Relaxed structures: R-3m CuRhO2(01-12) on C2/m Ga2O3(100)

1 cell of CuRhO2(01-12) on 1 of Ga2O3(100), with [2-1-10] along [010]; the film is strained by −1.1% and −2.6% in the plane and +2.4% along its normal. The learned potential PET-MAD placed the film on the substrate, for up to three pairs of terminations. DFT then relaxed up to 6 Å on each side of the interface, with the rest of the substrate held and the rest of the film rigid, and the same atoms of each slab alone.

The interface (9 Cu, 16 Ga, 42 O and 9 Rh atoms), relaxed in r2SCAN+rVV10:
76
Lattice="3.0397 0 0 0 5.807 0 0 0 60.48" pbc="T T F"
O 1.518 1.219 7.526
O 1.52 4.522 7.545
Ga 3.038 5.777 7.803
Ga 1.519 2.866 8.404
O 3.039 2.854 9.466
O 0 5.8 9.694
Ga 1.52 5.769 10.709
Ga 3.038 2.958 11.415
O 1.518 4.153 11.55
O 1.519 1.573 11.619
O 0 2.749 13.438
O 0 0.141 13.526
Ga 1.52 1.353 13.606
Ga 0 4.341 14.414
O 1.52 1.485 15.536
O 1.52 4.299 15.453
Ga 0 1.442 16.575
Ga 1.52 4.431 17.383
O 0 5.643 17.463
O 0 3.035 17.551
O 1.52 4.206 19.379
O 1.52 1.599 19.468
Ga 0 2.811 19.547
Ga 1.52 5.799 20.355
O 0 5.756 21.394
O 0 2.943 21.478
Ga 1.52 2.9 22.517
Ga 0 0.081 23.324
O 1.52 1.293 23.404
O 1.52 4.492 23.492
O 0 5.664 25.322
O 0 3.052 25.364
Ga 1.52 4.254 25.476
Ga 0 1.458 26.269
O 1.52 1.479 27.303
O 1.52 4.335 27.398
Ga 0 4.345 28.437
Ga 1.52 1.367 29.222
O 0 0.154 29.282
O 0 2.807 29.477
O 1.52 1.463 31.165
Rh 0 2.673 31.617
Cu 1.52 5.628 31.92
O 1.52 3.871 32.248
O 0 2.209 33.588
Cu 0 0.478 34.159
Rh 1.52 3.391 34.222
O 0 4.596 34.834
O 1.52 2.916 36.216
Cu 1.518 1.218 36.818
Rh 0 4.124 36.821
O 1.518 5.33 37.426
O 0 3.687 38.818
Cu 3.037 1.989 39.42
Rh 1.52 4.895 39.423
O 3.038 0.294 40.028
O 1.52 4.457 41.419
Cu 1.518 2.76 42.021
Rh 0 5.665 42.025
O 1.518 1.065 42.63
O 0 5.229 44.021
Rh 1.52 0.63 44.626
Cu 3.037 3.531 44.623
O 3.038 1.836 45.231
O 1.52 0.193 46.623
Rh 0 1.401 47.228
Cu 1.518 4.302 47.225
O 1.518 2.607 47.833
O 0 0.938 49.226
Rh 1.519 2.135 49.834
Cu 0 5.069 49.934
O 3.039 3.325 50.462
O 1.513 1.643 51.809
Cu 1.51 5.689 52.232
Rh 3.033 2.909 52.418
O 1.513 4.055 52.975

The strained slab of R-3m CuRhO2(01-12) alone (9 Cu, 18 O and 9 Rh atoms), relaxed in r2SCAN+rVV10:
36
Lattice="3.0397 0 0 0 5.807 0 0 0 35.84" pbc="T T F"
O 1.516 1.516 7.01
Rh 3.035 2.667 7.537
Cu 1.515 5.681 7.722
O 1.516 3.926 8.146
O 3.036 2.239 9.489
Cu 3.036 0.488 9.992
Rh 1.516 3.427 10.11
O 3.036 4.625 10.72
O 1.517 2.95 12.11
Cu 1.515 1.253 12.712
Rh 3.037 4.158 12.715
O 1.516 5.365 13.32
O 3.037 3.721 14.712
Cu 3.035 2.024 15.314
Rh 1.517 4.929 15.317
O 3.036 0.329 15.922
O 1.517 4.492 17.313
Cu 1.515 2.795 17.916
Rh 3.037 5.7 17.919
O 1.516 1.1 18.524
O 3.037 5.263 19.915
Rh 1.517 0.664 20.52
Cu 3.035 3.566 20.517
O 3.036 1.871 21.125
O 1.517 0.227 22.517
Rh 3.037 1.435 23.122
Cu 1.515 4.337 23.119
O 1.516 2.642 23.727
O 3.037 0.973 25.12
Rh 1.516 2.17 25.728
Cu 3.037 5.103 25.828
O 3.036 3.36 26.356
O 1.511 1.677 27.703
Cu 1.508 5.723 28.126
Rh 3.031 2.944 28.312
O 1.51 4.09 28.869
